Relaxed surfaces of PtRu (P4/mmm)

Miller indices refer to the conventional cell with roughly a = 2.7 Å, c = 15.7 Å. A slab's termination, or an adsorbate's site, needn't be the most stable one. Unless it was free, the lattice is the bulk crystal's, which may come from another functional.

A (001) slab (4 Pt and 4 Ru atoms), relaxed in r2SCAN with the first 4 atoms held:
8
Lattice="2.7126 0 0 0 2.7126 0 0 0 27.9843" pbc="T T F"
Ru 1.356 1.356 10.928
Pt 0 0 12.949
Ru 1.356 1.356 14.969
Ru 0 0 16.704
Pt 1.356 1.356 7.255
Ru 0 0 9.19
Pt 1.356 1.356 18.678
Pt 0 0 20.715

A (104) slab (20 Pt and 20 Ru atoms), relaxed in r2SCAN:
40
Lattice="2.7126 0 0 0 19.0445 0 0 0 23.5168" pbc="T T F"
Pt 1.356 5.556 7.241
Pt 0 8.011 7.272
Pt 1.356 10.459 7.315
Pt 0 17.532 7.32
Ru 1.356 0.881 7.392
Ru 0 3.1 7.363
Ru 1.356 15.064 7.401
Ru 0 12.83 7.454
Ru 0 1.557 9.423
Pt 1.356 3.968 9.482
Pt 0 6.46 9.546
Ru 1.356 13.512 9.469
Pt 1.356 8.916 9.607
Ru 0 11.305 9.601
Pt 0 15.951 9.562
Ru 1.356 18.39 9.56
Pt 1.356 2.377 11.681
Ru 1.356 11.964 11.709
Ru 0 19.032 11.674
Pt 0 4.886 11.758
Pt 1.356 7.394 11.835
Ru 0 9.784 11.842
Pt 0 14.408 11.758
Ru 1.356 16.852 11.808
Pt 1.356 0.856 13.91
Ru 0 17.511 13.916
Pt 0 3.312 13.971
Pt 1.356 5.804 14.035
Ru 1.356 10.427 13.957
Pt 0 12.865 13.954
Ru 1.356 15.304 14.048
Ru 0 8.214 14.094
Ru 1.356 8.891 16.124
Ru 1.356 13.753 16.116
Ru 0 15.986 16.063
Pt 0 1.761 16.245
Ru 0 6.671 16.153
Pt 0 11.284 16.197
Pt 1.356 18.357 16.202
Pt 1.356 4.216 16.276

A (103) slab (20 Pt and 20 Ru atoms), relaxed in r2SCAN with the first 15 atoms held:
40
Lattice="2.7126 0 0 0 17.6405 0 0 0 26.0507" pbc="T T F"
Ru 1.356 15.053 11.078
Pt 0 12.635 11.349
Ru 1.356 10.217 11.62
Ru 0 8.052 12.023
Pt 1.356 5.666 12.312
Pt 0 3.189 12.552
Pt 1.356 0.712 12.793
Ru 0 15.967 13.081
Ru 1.356 13.802 13.484
Pt 0 11.384 13.756
Ru 1.356 8.965 14.027
Ru 0 6.8 14.43
Pt 1.356 4.415 14.719
Pt 0 1.938 14.959
Pt 1.356 17.101 15.2
Ru 0 10.381 7.355
Pt 1.356 8.122 7.479
Pt 0 5.71 7.72
Pt 1.356 3.26 7.973
Ru 0 0.862 8.421
Ru 1.356 16.311 8.732
Pt 0 13.933 8.942
Ru 1.356 11.5 9.179
Ru 0 9.306 9.642
Pt 1.356 6.915 9.939
Pt 0 4.465 10.146
Pt 1.356 1.994 10.407
Ru 0 17.232 10.662
Ru 0 14.732 15.48
Ru 1.356 12.565 15.918
Pt 0 10.147 16.118
Ru 1.356 7.703 16.421
Ru 0 5.515 16.849
Pt 1.356 3.109 17.13
Pt 0 0.659 17.391
Pt 1.356 15.863 17.659
Ru 0 13.512 17.819
Ru 1.356 11.295 18.16
Pt 0 8.879 18.542
Ru 1.356 6.605 18.697

A (102) slab (16 Pt and 16 Ru atoms), relaxed in r2SCAN:
32
Lattice="2.7126 0 0 0 16.5649 0 0 0 24.5688" pbc="T T F"
Ru 0 11.014 7.409
Ru 1.356 0.388 7.896
Pt 1.356 8.823 7.9
Pt 0 14.749 8.429
Pt 0 6.497 8.451
Pt 1.356 4.129 9.006
Ru 1.356 12.396 9.024
Ru 0 1.775 9.515
Ru 0 10.314 9.873
Ru 1.356 16.251 10.331
Pt 1.356 8.002 10.524
Pt 0 5.629 11.025
Pt 0 13.868 11.015
Pt 1.356 3.187 11.505
Ru 1.356 11.533 11.659
Ru 0 0.867 12.169
Ru 0 9.479 12.4
Ru 1.356 15.378 12.91
Pt 1.356 7.159 13.064
Pt 0 4.717 13.543
Pt 0 13.042 13.554
Pt 1.356 2.343 14.045
Ru 1.356 10.66 14.238
Ru 0 0.032 14.696
Ru 0 8.571 15.054
Ru 1.356 14.515 15.545
Pt 1.356 6.217 15.562
Pt 0 3.849 16.118
Pt 0 12.161 16.14
Pt 1.356 1.523 16.668
Ru 1.356 9.957 16.673
Ru 0 15.897 17.16

A (001) slab (4 Pt and 4 Ru atoms), relaxed in RPBE with the first 4 atoms held:
8
Lattice="2.7463 0 0 0 2.7463 0 0 0 28.1465" pbc="T T F"
Ru 1.373 1.373 10.971
Pt 0 0 13.016
Ru 1.373 1.373 15.06
Ru 0 0 16.815
Pt 1.373 1.373 7.254
Ru 0 0 9.212
Pt 1.373 1.373 18.812
Pt 0 0 20.878

A (001) slab with H added as an adsorbate (1 H, 16 Pt and 16 Ru atoms), relaxed in RPBE with the first 24 atoms held:
33
Lattice="5.4926 0 0 0 5.4926 0 0 0 28.1465" pbc="T T F"
Pt 1.373 1.373 6.004
Pt 4.119 1.373 6.004
Pt 1.373 4.119 6.004
Pt 4.119 4.119 6.004
Ru 0 0 7.962
Ru 2.746 0 7.962
Ru 0 2.746 7.962
Ru 2.746 2.746 7.962
Ru 1.373 1.373 9.721
Ru 4.119 1.373 9.721
Ru 1.373 4.119 9.721
Ru 4.119 4.119 9.721
Pt 0 0 11.766
Pt 2.746 0 11.766
Pt 0 2.746 11.766
Pt 2.746 2.746 11.766
Ru 1.373 1.373 13.81
Ru 4.119 1.373 13.81
Ru 1.373 4.119 13.81
Ru 4.119 4.119 13.81
Ru 0 0 15.565
Ru 2.746 0 15.565
Ru 0 2.746 15.565
Ru 2.746 2.746 15.565
Pt 1.376 1.373 17.576
Pt 4.116 1.373 17.576
Pt 1.368 4.119 17.575
Pt 4.124 4.119 17.575
Pt 2.746 2.754 19.64
Pt 2.746 5.485 19.64
Pt 0 0.028 19.698
Pt 0 2.718 19.698
H 0 4.119 20.748

A (001) slab with H added as an adsorbate (1 H, 16 Pt and 16 Ru atoms), relaxed in RPBE with the first 24 atoms held:
33
Lattice="5.4926 0 0 0 5.4926 0 0 0 28.1465" pbc="T T F"
Pt 1.373 1.373 6.004
Pt 4.119 1.373 6.004
Pt 1.373 4.119 6.004
Pt 4.119 4.119 6.004
Ru 0 0 7.962
Ru 2.746 0 7.962
Ru 0 2.746 7.962
Ru 2.746 2.746 7.962
Ru 1.373 1.373 9.721
Ru 4.119 1.373 9.721
Ru 1.373 4.119 9.721
Ru 4.119 4.119 9.721
Pt 0 0 11.766
Pt 2.746 0 11.766
Pt 0 2.746 11.766
Pt 2.746 2.746 11.766
Ru 1.373 1.373 13.81
Ru 4.119 1.373 13.81
Ru 1.373 4.119 13.81
Ru 4.119 4.119 13.81
Ru 0 0 15.565
Ru 2.746 0 15.565
Ru 0 2.746 15.565
Ru 2.746 2.746 15.565
Pt 1.372 1.372 17.575
Pt 4.121 1.372 17.575
Pt 1.372 4.121 17.575
Pt 4.121 4.121 17.575
Pt 2.746 0 19.608
Pt 0 2.746 19.608
Pt 2.746 2.746 19.675
Pt 0 0 19.811
H 0 0 21.366

A (001) slab with CO added as an adsorbate (1 C, 1 O, 16 Pt and 16 Ru atoms), relaxed in RPBE with the first 24 atoms held:
34
Lattice="5.4926 0 0 0 5.4926 0 0 0 28.1465" pbc="T T F"
Pt 1.373 1.373 6.004
Pt 4.119 1.373 6.004
Pt 1.373 4.119 6.004
Pt 4.119 4.119 6.004
Ru 0 0 7.962
Ru 2.746 0 7.962
Ru 0 2.746 7.962
Ru 2.746 2.746 7.962
Ru 1.373 1.373 9.721
Ru 4.119 1.373 9.721
Ru 1.373 4.119 9.721
Ru 4.119 4.119 9.721
Pt 0 0 11.766
Pt 2.746 0 11.766
Pt 0 2.746 11.766
Pt 2.746 2.746 11.766
Ru 1.373 1.373 13.81
Ru 4.119 1.373 13.81
Ru 1.373 4.119 13.81
Ru 4.119 4.119 13.81
Ru 0 0 15.565
Ru 2.746 0 15.565
Ru 0 2.746 15.565
Ru 2.746 2.746 15.565
Pt 1.373 1.367 17.564
Pt 4.12 1.365 17.58
Pt 1.373 4.125 17.564
Pt 4.12 4.128 17.58
Pt 0.008 2.746 19.604
Pt 2.751 2.746 19.6
Pt 2.765 0 19.801
Pt 5.454 0 19.8
C 1.367 0 21.256
O 1.364 0 22.434

A (001) slab with CO added as an adsorbate (1 C, 1 O, 16 Pt and 16 Ru atoms), relaxed in RPBE with the first 24 atoms held:
34
Lattice="5.4926 0 0 0 5.4926 0 0 0 28.1465" pbc="T T F"
Pt 1.373 1.373 6.004
Pt 4.119 1.373 6.004
Pt 1.373 4.119 6.004
Pt 4.119 4.119 6.004
Ru 0 0 7.962
Ru 2.746 0 7.962
Ru 0 2.746 7.962
Ru 2.746 2.746 7.962
Ru 1.373 1.373 9.721
Ru 4.119 1.373 9.721
Ru 1.373 4.119 9.721
Ru 4.119 4.119 9.721
Pt 0 0 11.766
Pt 2.746 0 11.766
Pt 0 2.746 11.766
Pt 2.746 2.746 11.766
Ru 1.373 1.373 13.81
Ru 4.119 1.373 13.81
Ru 1.373 4.119 13.81
Ru 4.119 4.119 13.81
Ru 0 0 15.565
Ru 2.746 0 15.565
Ru 0 2.746 15.565
Ru 2.746 2.746 15.565
Pt 1.37 1.37 17.58
Pt 4.123 1.37 17.58
Pt 1.37 4.123 17.58
Pt 4.123 4.123 17.58
Pt 2.746 0 19.595
Pt 0 2.746 19.595
Pt 2.746 2.746 19.673
Pt 0 0 19.865
C 0 0 21.708
O 0 0 22.864
